Relaxed structures from a DFT study of the asymmetric 40.5° grain boundary (5 -14 3)/(-5 -13 6) (Σ23) in CsCl-type ScAl

They can include metastable forms and reference structures, such as a clean host or a free molecule. Learned potentials proposed many of the starting structures, and made any amorphous part.

A form of the boundary (142 Al and 142 Sc atoms), relaxed in r2SCAN:
284
Lattice="11.1782 0 -0.0026 1.0162 15.4114 0.0041 1.6523 3.1047 32.3853" pbc="T T T"
Sc 0 0 0
Al 5.589 0 0
Sc 7.056 9.796 0.196
Al 1.517 9.863 0.287
Al 7.646 4.313 0.456
Sc 1.955 4.327 0.645
Al 3.543 14.022 0.559
Sc 9.148 14.152 0.611
Sc 4.068 8.557 0.866
Al 9.682 8.671 0.859
Al 4.537 3.074 1.141
Sc 10.151 3.111 1.232
Al 11.728 12.757 1.151
Sc 6.113 12.808 1.312
Sc 1.005 7.265 1.584
Al 6.615 7.31 1.667
Al 1.482 1.751 1.819
Sc 7.106 1.817 1.841
Al 8.694 11.527 1.809
Sc 3.05 11.572 2.096
Sc 9.187 6.096 2.165
Sc 4.01 0.442 2.331
Al 3.588 6.059 2.262
Al 9.643 0.516 2.376
Al 5.56 10.236 2.74
Sc 11.219 10.308 2.741
Sc 6.075 4.721 3.007
Sc 2.037 14.529 3.003
Al 7.559 14.643 3.073
Al 11.514 4.771 3.228
Al 2.586 9.02 3.389
Sc 8.229 9.14 3.356
Sc 10.161 13.332 3.469
Sc 3.041 3.551 3.631
Al 8.752 3.644 3.708
Al 4.619 13.372 3.786
Sc 5.06 7.707 4.082
Al 10.738 7.733 4.058
Al 5.478 2.046 4.214
Sc 11.168 2.07 4.255
Sc 7.146 12.014 4.395
Al 7.708 6.56 4.587
Al 1.384 12.154 4.629
Sc 2.032 6.478 4.745
Al 2.629 0.888 4.783
Sc 8.122 0.929 4.889
Al 9.89 11.093 5.191
Sc 4.107 10.916 5.286
Al 11.658 14.803 5.399
Al 4.498 5.317 5.695
Al 6.57 9.462 5.732
Sc 6.211 14.851 5.681
Sc 9.998 5.465 5.843
Sc 1.196 9.61 5.934
Al 1.304 3.863 6.002
Sc 6.97 3.907 5.959
Al 8.906 13.68 5.996
Sc 3.093 13.907 6.214
Sc 9.245 8.538 6.353
Sc 3.996 2.571 6.641
Al 3.658 7.972 6.588
Al 9.528 2.678 6.685
Sc 6.636 6.843 7.171
Al 11.832 7.183 7.339
Sc 0.861 1.242 7.399
Al 6.655 1.488 7.441
Sc 7.963 11.354 7.41
Sc 11.218 12.624 7.499
Al 10.321 15.422 7.544
Al 5.258 12.769 7.763
Al 2.677 11.538 7.876
Sc 2.693 5.289 8.034
Sc 5.167 9.908 8.18
Al 4.852 15.461 8.158
Al 8.192 4.635 8.435
Al 10.711 9.792 8.462
Al 9.536 6.909 8.63
Sc 7.924 14.24 8.642
Sc 10.999 4.185 8.684
Sc 5.373 4.229 8.958
Al 4.589 7.256 9.014
Sc 2.272 8.879 9.19
Al 3.034 2.408 9.297
Sc 2.579 14.103 9.321
Sc 8.807 1.98 9.403
Sc 7.93 9.074 9.566
Al 9.387 11.708 10.006
Al 0.897 6.461 10.057
Al 6.771 6.496 10.084
Sc 5.739 1.232 10.224
Al 6.587 11.536 10.243
Al 11.536 1.436 10.323
Al 3.891 11.561 10.326
Sc 10.819 14.362 10.324
Al 5.46 14.039 10.38
Sc 12.173 11.327 10.684
Al 7.247 3.685 10.989
Al 3.544 5.986 10.955
Sc 9.249 5.755 11.116
Sc 10.513 8.654 11.098
Sc 1.634 3.887 11.152
Sc 4.993 8.945 11.331
Sc 7.962 13.562 11.84
Sc 3.804 16.1 11.75
Al 4.432 3.221 11.883
Al 9.164 16.149 11.883
Al 2.283 13.472 12.015
Sc 9.957 3.058 12.288
Al 7.649 8.005 12.321
Sc 1.966 8.047 12.39
Sc 5.903 5.643 12.614
Al 11.489 5.793 12.704
Sc 8.739 10.617 12.725
Al 3.134 10.68 12.843
Sc 4.989 12.877 12.927
Al 10.682 12.883 12.949
Al 6.369 15.612 13.046
Sc 11.869 15.568 13.125
Al 1.349 2.495 13.582
Sc 6.881 2.688 13.61
Al 11.559 10.196 13.67
Sc 2.941 5.01 13.776
Al 8.526 5.142 13.894
Sc 9.966 7.761 14.029
Al 4.289 7.591 14.05
Sc 5.871 10.019 14.117
Al 3.303 15.052 14.424
Sc 8.894 14.978 14.497
Al 7.399 12.445 14.558
Sc 1.844 12.539 14.635
Sc 3.938 2.117 14.723
Al 9.404 1.977 14.948
Al 1.377 7.033 15.088
Sc 11.02 4.448 15.161
Sc 6.949 7.145 15.178
Al 5.435 4.626 15.295
Sc 2.745 9.55 15.582
Al 8.418 9.611 15.565
Sc 10.067 11.948 15.628
Al 4.45 12.018 15.773
Sc 5.833 14.561 15.81
Al 11.379 14.588 15.902
Al 6.412 1.557 16.192
Sc 12.001 1.557 16.19
Al 2.461 3.937 16.483
Sc 8.006 3.964 16.575
Al 9.39 6.507 16.612
Sc 3.772 6.577 16.757
Al 5.422 8.915 16.82
Sc 11.094 8.975 16.803
Al 8.404 13.899 17.09
Sc 6.89 11.38 17.207
Sc 2.82 14.077 17.223
Al 12.462 11.492 17.297
Al 4.435 16.548 17.437
Sc 11.995 5.986 17.75
Sc 9.902 16.408 17.662
Al 6.44 6.08 17.827
Sc 4.945 3.547 17.888
Al 10.536 3.473 17.961
Sc 7.968 8.506 18.268
Al 9.55 10.934 18.335
Sc 3.873 10.764 18.356
Al 5.314 13.383 18.491
Sc 10.898 13.515 18.609
Al 2.28 8.329 18.715
Sc 6.958 15.837 18.775
Al 12.491 16.03 18.803
Al 7.47 2.913 19.338
Sc 1.971 2.957 19.259
Al 3.157 5.642 19.436
Sc 8.851 5.649 19.458
Al 10.705 7.845 19.542
Sc 5.1 7.908 19.66
Al 2.351 12.732 19.681
Sc 7.936 12.883 19.771
Sc 11.873 10.478 19.995
Al 6.191 10.52 20.064
Sc 3.882 15.467 20.097
Al 11.556 5.053 20.37
Al 4.675 2.376 20.502
Sc 5.877 4.963 20.544
Al 9.407 15.304 20.502
Sc 10.036 2.426 20.634
Sc 8.846 9.58 21.054
Sc 12.205 14.639 21.233
Sc 3.326 9.872 21.286
Sc 4.59 12.77 21.268
Al 10.296 12.539 21.429
Al 6.592 14.84 21.396
Sc 1.666 7.198 21.701
Al 8.379 4.486 22.004
Sc 3.02 4.163 22.061
Al 7.252 6.989 22.141
Al 9.948 6.964 22.059
Al 2.303 17.089 22.062
Sc 8.1 17.293 22.16
Al 7.068 12.03 22.301
Al 12.943 12.064 22.328
Al 4.452 6.817 22.378
Sc 5.909 9.452 22.819
Sc 5.032 16.545 22.982
Sc 11.26 4.422 23.064
Al 10.805 16.117 23.088
Sc 11.568 9.647 23.195
Al 9.25 11.269 23.371
Sc 8.467 14.297 23.427
Sc 5.915 4.285 23.743
Sc 2.84 14.34 23.701
Al 4.303 11.616 23.754
Al 3.128 8.733 23.923
Al 5.648 13.89 23.95
Al 8.987 3.064 24.227
Sc 8.672 8.617 24.205
Sc 11.147 13.236 24.351
Al 11.162 6.987 24.508
Al 8.581 5.756 24.622
Al 3.518 3.104 24.841
Sc 2.621 5.901 24.886
Al 7.184 17.038 24.943
Sc 5.876 7.171 24.975
Al 2.007 11.342 25.046
Sc 12.979 17.283 24.986
Sc 7.203 11.682 25.214
Al 4.311 15.848 25.7
Sc 9.844 15.954 25.744
Al 10.182 10.553 25.796
Sc 4.594 9.987 26.032
Sc 10.747 4.618 26.171
Al 4.933 4.845 26.389
Sc 6.869 14.618 26.426
Al 12.536 14.662 26.383
Sc 12.643 8.915 26.451
Sc 3.841 13.061 26.542
Sc 7.628 3.675 26.704
Al 7.269 9.064 26.653
Al 9.341 13.208 26.69
Al 2.181 3.722 26.986
Sc 9.732 7.609 27.098
Al 3.95 7.432 27.194
Sc 5.717 17.596 27.496
Sc 11.807 12.047 27.64
Al 11.211 17.637 27.602
Al 12.455 6.371 27.756
Al 6.131 11.965 27.798
Sc 6.694 6.511 27.989
Sc 2.672 16.455 28.13
Al 8.362 16.479 28.17
Al 3.101 10.792 28.327
Sc 8.78 10.818 28.303
Al 9.22 5.153 28.599
Al 5.087 14.881 28.676
Sc 10.798 14.974 28.754
Sc 3.678 5.193 28.915
Sc 5.61 9.385 29.028
Al 11.253 9.506 28.996
Al 2.325 13.755 29.157
Al 6.28 3.882 29.312
Sc 11.802 3.996 29.382
Sc 7.764 13.804 29.378
Sc 2.62 8.217 29.643
Al 8.28 8.289 29.645
Al 4.197 18.009 30.009
Al 10.251 12.466 30.123
Sc 9.829 18.083 30.054
Sc 4.652 12.429 30.22
Sc 10.789 6.953 30.288
Sc 6.733 16.708 30.544
Al 5.146 6.998 30.576
Al 12.358 16.774 30.566
Al 7.224 11.215 30.718
Sc 12.835 11.26 30.801
Sc 7.726 5.717 31.073
Al 2.112 5.768 31.233
Sc 3.688 15.414 31.153
Al 9.302 15.451 31.244
Al 4.157 9.854 31.526
Sc 9.771 9.968 31.519
Sc 11.885 14.198 31.74
Sc 4.691 4.373 31.774
Al 10.296 4.503 31.826
Al 6.193 14.212 31.929
Al 12.322 8.662 32.098
Sc 6.783 8.73 32.189

A form of the boundary (146 Al and 146 Sc atoms), relaxed in r2SCAN:
292
Lattice="11.1782 0 0.0039 1.0162 15.4114 0.0105 1.2346 -2.3133 33.2598" pbc="T T T"
Sc 8.604 10.509 0.016
Al 9.108 4.885 0.115
Al 5.053 14.806 0.359
Sc 10.648 14.785 0.439
Al 11.164 9.199 0.539
Sc 0.514 3.628 0.649
Al 6.163 3.668 0.685
Sc 5.579 9.279 0.705
Al 8.072 7.841 1.138
Sc 7.576 13.471 1.052
Al 2.054 13.574 1.061
Sc 2.584 7.991 1.262
Al 3.006 2.341 1.357
Sc 8.631 2.361 1.461
Al 5.153 6.626 1.73
Sc 10.658 6.684 1.823
Al 10.127 12.224 1.828
Sc 4.55 12.268 1.76
Al 11.288 1.126 2.016
Sc 5.59 1.158 2.082
Al 1.995 5.38 2.43
Sc 1.562 10.926 2.352
Sc 7.635 5.317 2.589
Al 7.079 10.978 2.578
Al 8.012 -0.175 2.82
Sc 2.571 -0.118 2.893
Sc 9.62 9.591 2.973
Sc 4.562 4.11 3.051
Al 10.253 4.162 3.124
Al 4.152 9.743 3.206
Sc 11.632 14.033 3.498
Al 6.079 14.084 3.54
Sc 6.68 8.229 3.642
Al 1.039 8.321 3.672
Sc 1.593 2.86 3.903
Al 6.991 2.843 4.069
Sc 3.643 7.061 4.22
Al 2.955 12.736 4.197
Sc 9.69 1.594 4.334
Al 9.306 7.027 4.329
Sc 8.606 12.824 4.291
Al 4.206 1.69 4.608
Al 11.093 11.409 4.676
Sc 0.627 5.689 5.027
Sc 5.542 11.645 4.963
Al 6.078 5.583 5.065
Al 0.912 0.328 5.303
Sc 6.562 0.294 5.354
Al 8.029 10.222 5.358
Al 3.389 4.542 5.625
Sc 8.748 4.567 5.642
Sc 2.474 10.09 5.592
Al 5.164 8.96 5.931
Sc 10.723 8.878 6.041
Al 10.135 14.667 6.141
Sc 4.317 14.492 6.192
Al 11.132 3.152 6.416
Sc 7.737 7.728 6.634
Sc 1.276 13.015 6.629
Al 2.043 7.448 6.709
Al 8.463 1.936 6.772
Sc 5.734 3.173 6.912
Al 6.972 13.372 6.888
Sc 2.642 2.101 6.972
Sc 9.474 11.861 7.233
Sc 4.722 6.459 7.47
Al 3.813 11.776 7.464
Al 5.209 0.425 7.917
Sc 10.142 6.357 7.948
Sc 11.161 0.549 7.966
Sc 1.845 4.835 8.068
Al 7.501 5.22 8.139
Sc 6.432 10.597 8.133
Al 3.796 9.045 8.194
Al 12.057 10.606 8.234
Al 9.583 9.1 8.589
Sc 8.03 0.236 8.872
Sc 9.658 3.302 8.903
Al 2.824 0.417 9.246
Al 2.338 13.571 9.191
Sc 1.412 7.906 9.404
Al 7.914 13.151 9.353
Al 4.047 3.037 9.497
Sc 5.126 13.272 9.498
Sc 7.163 7.851 9.765
Sc 10.764 12.952 9.772
Al 6.82 2.894 9.928
Al 5.579 5.348 9.923
Sc 3.095 10.864 10.119
Al 11.328 5.316 10.24
Al 8.564 10.76 10.276
Sc 1.236 2.594 10.467
Al 10.722 0.068 10.728
Sc 5.441 0.318 10.751
Sc 4.165 7.708 10.842
Al 2.83 5.107 10.911
Al 9.909 7.519 10.877
Sc 8.353 5.091 11.037
Al 5.8 10.149 11.077
Sc 11.278 9.971 11.203
Al 8.014 -0.759 11.72
Al 1.498 12.474 11.743
Sc 2.162 -0.66 11.766
Sc 8.893 1.961 11.764
Sc 7.043 12.536 11.907
Al 3.534 1.884 12.086
Sc 5.253 4.081 12.345
Al 10.691 4.159 12.435
Al 6.499 6.808 12.447
Sc 1.066 6.844 12.5
Al 2.563 9.352 12.588
Sc 8.228 9.317 12.713
Al 9.811 11.995 12.69
Sc 4.174 11.832 12.934
Al 11.621 1.512 13.18
Al 5.544 14.446 13.311
Sc 6.231 1.365 13.441
Sc 11.366 14.356 13.366
Al 3.791 6.377 13.563
Al 7.849 3.847 13.655
Sc 2.142 3.939 13.67
Sc 9.236 6.425 13.84
Sc 5.176 8.902 13.917
Al 10.833 8.857 14.04
Sc 12.312 11.333 14.305
Al 6.684 11.308 14.389
Sc 8.251 13.891 14.492
Al 8.834 1 14.602
Al 2.764 13.806 14.571
Sc 2.983 0.982 14.713
Al 4.663 3.288 15.084
Sc 10.35 3.367 15.095
Sc 6.202 5.828 15.144
Al 11.789 5.866 15.268
Sc 2.226 8.287 15.298
Al 7.665 8.375 15.429
Sc 9.283 10.843 15.448
Al 3.717 10.817 15.583
Al 10.762 13.288 15.946
Sc 5.272 13.246 15.963
Al 5.533 0.416 16.068
Sc 11.301 0.408 16.059
Sc 7.232 2.807 16.248
Al 1.691 2.943 16.399
Sc 3.235 5.377 16.471
Al 8.687 5.274 16.569
Al 4.753 7.846 16.692
Sc 10.206 7.743 16.79
Al 11.749 10.177 16.862
Sc 6.208 10.313 17.013
Sc 2.14 12.712 17.202
Al 7.907 12.704 17.193
Al 2.679 -0.167 17.314
Sc 8.169 -0.126 17.298
Al 9.723 2.303 17.678
Sc 4.158 2.277 17.813
Al 5.776 4.745 17.831
Sc 11.214 4.833 17.963
Al 1.652 7.254 17.993
Sc 7.238 7.292 18.116
Sc 3.091 9.753 18.165
Al 8.778 9.832 18.177
Sc 10.458 12.138 18.548
Al 10.677 -0.686 18.69
Al 4.606 12.12 18.659
Sc 5.19 -0.771 18.769
Al 6.757 1.812 18.872
Sc 1.129 1.787 18.956
Al 2.608 4.263 19.221
Sc 8.264 4.218 19.344
Sc 4.205 6.695 19.421
Sc 11.299 9.181 19.591
Al 5.591 9.273 19.606
Al 9.649 6.743 19.698
Sc 7.209 11.755 19.82
Sc 2.074 -1.236 19.895
Al 7.896 -1.326 19.95
Al 1.819 11.608 20.081
Sc 9.267 1.288 20.327
Sc 5.213 3.803 20.548
Al 3.629 1.125 20.571
Al 10.878 3.768 20.672
Al 6.941 6.312 20.814
Sc 12.374 6.276 20.761
Al 2.75 8.961 20.826
Sc 8.188 9.039 20.916
Al 9.906 11.236 21.175
Sc 6.398 0.584 21.354
Al 11.943 0.647 21.517
Sc 4.548 11.159 21.496
Sc 11.278 13.78 21.495
Al 5.427 13.879 21.54
Sc 2.163 3.149 22.058
Al 7.64 2.971 22.184
Sc 5.088 8.029 22.224
Sc 9.275 5.412 22.419
Al 3.532 5.602 22.384
Al 10.61 8.013 22.35
Sc 7.999 12.802 22.509
Al 2.718 13.052 22.533
Sc 12.204 10.526 22.794
Al 4.877 2.36 22.985
Al 2.112 7.804 23.021
Sc 10.345 2.256 23.142
Al 7.862 7.772 23.338
Al 6.621 10.226 23.333
Sc 2.676 0.168 23.489
Sc 6.278 5.269 23.496
Sc 8.314 -0.152 23.763
Al 9.393 10.083 23.764
Al 5.527 -0.031 23.908
Sc 12.029 5.214 23.857
Al 10.617 12.703 24.015
Al 11.103 -0.451 24.07
Sc 3.782 9.818 24.358
Sc 5.411 12.885 24.389
Al 3.858 4.02 24.672
Al 1.384 2.514 25.027
Sc 7.008 2.523 25.128
Al 9.645 4.075 25.066
Al 5.939 7.9 25.122
Sc 11.596 8.286 25.193
Sc 3.298 6.763 25.313
Sc 2.28 12.572 25.295
Al 8.231 12.695 25.344
Al 9.628 1.344 25.797
Sc 8.719 6.661 25.79
Sc 3.966 1.259 26.028
Sc 7.706 9.947 26.349
Sc 10.798 11.019 26.289
Al 6.469 -0.252 26.373
Al 4.978 11.184 26.489
Sc 12.164 0.105 26.632
Sc 5.703 5.392 26.627
Al 11.397 5.672 26.552
Al 2.309 9.968 26.844
Al 3.306 -1.547 27.12
Sc 9.124 -1.372 27.069
Sc 2.717 4.243 27.22
Al 8.276 4.16 27.33
Sc 4.693 8.553 27.618
Al 10.052 8.578 27.635
Sc 10.967 3.03 27.669
Al 5.412 2.898 27.903
Sc 6.878 12.826 27.906
Al 12.528 12.792 27.958
Sc 12.813 7.431 28.234
Al 7.363 7.537 28.196
Sc 7.899 1.475 28.298
Al 2.347 1.711 28.584
Al 9.235 11.43 28.652
Al 4.134 6.093 28.932
Sc 3.751 11.526 28.927
Sc 4.835 0.296 28.97
Sc 9.798 6.059 29.041
Al 10.485 0.384 29.064
Al 6.449 10.277 29.192
Sc 11.847 10.261 29.358
Al 12.402 4.799 29.589
Sc 6.761 4.891 29.619
Al 7.361 -0.964 29.721
Sc 1.809 -0.913 29.763
Al 9.288 3.377 30.054
Al 3.187 8.958 30.137
Sc 8.878 9.01 30.21
Sc 3.82 3.529 30.288
Al 4.413 -2.117 30.431
Sc 10.87 13.238 30.368
Al 6.361 2.142 30.683
Sc 5.806 7.803 30.672
Al 11.446 7.74 30.831
Sc 11.878 2.194 30.908
Al 2.153 11.994 31.245
Sc 7.85 11.962 31.179
Al 3.314 0.897 31.433
Sc 2.782 6.436 31.438
Sc 8.89 0.852 31.5
Al 8.288 6.494 31.53
Sc 4.81 10.759 31.8
Al 10.434 10.779 31.903
Sc 10.857 5.129 31.998
Al 5.368 5.279 32.123
Al 11.387 -0.454 32.2
Sc 5.865 -0.351 32.209
Sc 7.862 3.841 32.556
Al 7.277 9.452 32.575
Sc 12.927 9.492 32.611
Al 2.276 3.921 32.722
Sc 2.792 -1.665 32.822
Al 8.387 -1.686 32.901
Al 4.332 8.235 33.145
Sc 4.837 2.611 33.245

A form of the boundary (142 Al and 142 Sc atoms), relaxed in r2SCAN:
284
Lattice="11.1782 0 0.0045 1.0162 15.4114 -0.0008 1.6858 3.347 32.3362" pbc="T T T"
Sc 0 0 0
Al 5.589 0 0
Sc 7.066 9.784 0.217
Al 1.511 9.847 0.279
Al 7.621 4.329 0.465
Al 3.56 14.042 0.554
Sc 9.13 14.146 0.613
Sc 1.944 4.335 0.657
Sc 4.063 8.553 0.872
Al 9.702 8.663 0.854
Al 4.533 3.103 1.138
Al 11.714 12.759 1.142
Sc 10.134 3.116 1.233
Sc 6.116 12.812 1.313
Sc 1.016 7.264 1.601
Al 6.612 7.28 1.656
Al 1.495 1.752 1.789
Al 8.706 11.528 1.805
Sc 7.098 1.831 1.853
Sc 3.047 11.572 2.071
Sc 9.187 6.09 2.172
Sc 4.029 0.469 2.347
Al 3.6 6.037 2.258
Al 9.622 0.507 2.357
Al 5.549 10.239 2.745
Sc 11.221 10.311 2.739
Sc 6.075 4.701 3.037
Sc 2.035 14.534 2.988
Al 7.573 14.652 3.088
Al 11.504 4.767 3.246
Sc 8.23 9.131 3.334
Al 2.589 9.026 3.4
Sc 10.166 13.337 3.474
Sc 3.041 3.541 3.65
Al 8.765 3.65 3.755
Al 4.602 13.373 3.778
Sc 5.061 7.699 4.055
Al 10.737 7.742 4.059
Sc 11.184 2.048 4.201
Al 5.514 2.044 4.278
Sc 7.145 12.015 4.371
Al 7.7 6.565 4.59
Al 1.392 12.167 4.603
Sc 2.035 6.462 4.748
Al 2.629 0.846 4.796
Sc 8.153 0.933 4.897
Al 9.872 11.11 5.186
Sc 4.098 10.922 5.287
Al 11.679 14.795 5.391
Al 4.522 5.359 5.734
Al 6.55 9.486 5.692
Sc 6.181 14.817 5.679
Sc 9.989 5.509 5.867
Sc 1.17 9.642 5.919
Al 1.234 3.843 5.994
Sc 7.005 3.952 6.031
Al 8.877 13.69 5.99
Sc 3.1 13.85 6.246
Sc 9.229 8.587 6.332
Al 3.649 8.021 6.541
Sc 3.957 2.623 6.615
Al 9.599 2.704 6.61
Sc 6.651 6.927 7.177
Sc 0.867 1.218 7.337
Al 6.572 1.463 7.348
Al 11.822 7.239 7.309
Sc 7.92 11.359 7.421
Sc 11.194 12.628 7.489
Al 10.35 15.417 7.546
Al 2.623 11.521 7.878
Al 5.239 12.783 7.934
Sc 2.614 5.318 8.001
Al 4.788 15.508 8.138
Sc 5.186 9.905 8.205
Al 10.674 9.855 8.445
Al 8.137 4.77 8.533
Al 9.564 6.984 8.612
Sc 7.897 14.316 8.643
Sc 10.948 4.214 8.725
Al 4.506 7.237 8.925
Sc 5.294 4.331 8.971
Al 2.917 2.488 9.195
Sc 2.238 8.892 9.196
Sc 8.686 2.044 9.265
Sc 2.547 14.118 9.303
Sc 8.064 9.153 9.642
Al 9.329 11.876 9.927
Sc 5.658 1.386 10.121
Al 12.011 6.499 10.054
Al 6.681 6.641 10.093
Al 11.441 1.544 10.241
Al 3.763 11.531 10.314
Sc 10.812 14.435 10.33
Al 5.45 14.172 10.451
Sc 6.542 11.505 10.595
Sc 12.04 11.297 10.784
Al 10.618 8.665 10.925
Al 7.239 3.791 10.959
Al 3.474 6.171 10.982
Sc 1.67 3.964 11.122
Sc 9.188 6.032 11.172
Sc 4.84 8.916 11.26
Sc 3.713 16.208 11.68
Sc 8.013 13.72 11.817
Al 9.121 16.309 11.786
Al 4.427 3.27 11.934
Al 2.217 13.538 11.99
Sc 9.938 3.194 12.193
Sc 1.83 8.164 12.383
Al 7.428 8.191 12.38
Sc 5.893 5.696 12.615
Al 11.494 5.769 12.715
Sc 8.959 10.656 12.656
Al 3.117 10.751 12.829
Al 6.327 15.789 12.933
Al 10.711 13.015 13.004
Sc 4.895 13.071 12.996
Sc 11.835 15.711 13.057
Al 1.319 2.615 13.557
Sc 6.902 2.796 13.597
Sc 2.939 5.118 13.799
Al 8.539 5.234 13.932
Al 4.263 7.716 13.932
Sc 9.943 7.848 13.873
Al 11.619 10.294 13.86
Sc 5.882 10.156 14.056
Al 7.463 12.547 14.43
Sc 8.885 15.129 14.423
Al 3.256 15.213 14.371
Sc 1.91 12.632 14.63
Sc 3.921 2.223 14.728
Al 9.429 2.121 14.895
Al 1.333 7.161 15.055
Sc 11.04 4.544 15.203
Sc 6.892 7.226 15.199
Al 5.459 4.675 15.306
Al 8.421 9.666 15.494
Sc 2.824 9.641 15.566
Sc 10.064 12.062 15.669
Sc 5.857 14.671 15.715
Al 4.494 12.091 15.839
Al 11.395 14.698 15.806
Sc 0.849 1.672 16.168
Al 6.438 1.672 16.168
Al 2.485 4.061 16.534
Al 9.386 6.667 16.501
Sc 8.024 4.088 16.625
Sc 3.816 6.696 16.671
Al 5.459 9.093 16.845
Sc 11.056 9.118 16.774
Al 8.421 14.083 17.034
Sc 6.988 11.532 17.141
Sc 2.84 14.214 17.136
Al 12.547 11.597 17.285
Al 4.451 16.637 17.444
Sc 9.959 16.536 17.612
Sc 11.97 6.126 17.71
Sc 4.995 3.63 17.917
Al 6.417 6.211 17.91
Al 10.624 3.546 17.969
Sc 7.998 8.602 18.284
Al 9.617 11.042 18.408
Al 5.341 13.524 18.408
Al 2.261 8.464 18.48
Sc 3.937 10.91 18.466
Sc 10.941 13.64 18.541
Sc 6.978 15.962 18.742
Al 12.561 16.144 18.783
Sc 2.046 3.047 19.283
Al 3.17 5.743 19.336
Sc 8.985 5.688 19.343
Al 7.553 2.97 19.407
Al 10.763 8.008 19.511
Al 2.386 12.989 19.624
Sc 4.921 8.102 19.684
Sc 7.987 13.062 19.725
Al 6.452 10.567 19.96
Sc 12.05 10.594 19.957
Sc 3.942 15.564 20.147
Al 11.663 5.22 20.35
Al 9.453 15.488 20.406
Sc 5.867 5.038 20.523
Al 4.759 2.45 20.554
Sc 10.167 2.551 20.66
Sc 9.04 9.843 21.08
Sc 4.692 12.727 21.168
Sc 12.21 14.794 21.218
Al 3.262 10.094 21.415
Al 10.406 12.587 21.358
Al 6.641 14.968 21.38
Sc 1.84 7.461 21.555
Sc 7.339 7.254 21.745
Al 8.431 4.587 21.889
Sc 3.068 4.324 22.01
Al 10.118 7.228 22.025
Al 2.439 17.215 22.099
Al 7.199 12.117 22.247
Sc 8.222 17.372 22.219
Al 1.869 12.259 22.285
Al 4.551 6.882 22.413
Sc 5.816 9.605 22.698
Sc 11.333 4.64 23.037
Sc 11.642 9.866 23.144
Al 10.963 16.271 23.145
Sc 5.194 16.715 23.075
Al 9.375 11.521 23.415
Sc 8.586 14.428 23.368
Sc 2.932 14.545 23.615
Sc 5.983 4.443 23.697
Al 4.316 11.775 23.728
Al 5.743 13.989 23.807
Al 3.206 8.904 23.895
Sc 8.694 8.853 24.135
Al 9.093 3.25 24.202
Sc 11.266 13.441 24.339
Al 8.641 5.976 24.406
Al 11.257 7.238 24.462
Al 3.53 3.341 24.794
Sc 2.686 6.131 24.85
Sc 5.96 7.399 24.919
Al 2.058 11.519 25.03
Al 7.308 17.296 24.991
Sc 13.013 17.54 25.003
Sc 7.229 11.831 25.163
Al 4.281 16.055 25.73
Sc 9.923 16.136 25.725
Al 10.231 10.737 25.799
Sc 4.651 10.172 26.008
Sc 10.78 4.908 26.094
Al 5.003 5.069 26.35
Sc 6.876 14.807 26.309
Al 12.646 14.915 26.345
Sc 12.71 9.117 26.42
Sc 3.891 13.25 26.473
Al 7.33 9.273 26.648
Al 9.358 13.4 26.606
Sc 7.699 3.942 26.661
Al 2.201 3.964 26.949
Sc 9.782 7.836 27.053
Al 4.008 7.649 27.154
Sc 5.727 17.825 27.443
Al 11.251 17.912 27.544
Sc 11.845 12.296 27.592
Al 12.488 6.591 27.737
Al 6.18 12.193 27.75
Sc 6.735 6.743 27.969
Sc 2.696 16.71 28.139
Al 8.366 16.715 28.062
Al 3.143 11.016 28.281
Sc 8.819 11.059 28.284
Al 9.278 5.386 28.562
Al 5.115 15.109 28.585
Sc 10.839 15.217 28.69
Sc 3.715 5.421 28.866
Al 11.291 9.732 28.94
Sc 5.65 9.627 29.006
Al 2.376 13.991 29.094
Al 6.307 4.107 29.252
Sc 7.805 14.057 29.303
Sc 11.845 4.224 29.351
Sc 2.659 8.448 29.601
Al 8.331 8.519 29.595
Al 4.258 18.252 29.982
Sc 9.851 18.289 29.993
Al 10.28 12.721 30.082
Sc 4.693 12.668 30.168
Sc 10.834 7.186 30.269
Al 5.174 7.23 30.535
Sc 6.782 16.928 30.487
Al 12.385 17.006 30.551
Al 7.268 11.478 30.684
Sc 12.864 11.495 30.738
Sc 7.764 5.947 31.027
Sc 3.746 15.643 31.107
Al 2.166 5.999 31.197
Al 9.347 15.656 31.202
Al 4.178 10.096 31.486
Sc 9.817 10.206 31.468
Sc 4.75 4.612 31.727
Sc 11.936 14.423 31.683
Al 10.32 4.716 31.786
Al 6.259 14.429 31.875
Al 12.369 8.911 32.061
Sc 6.814 8.975 32.122
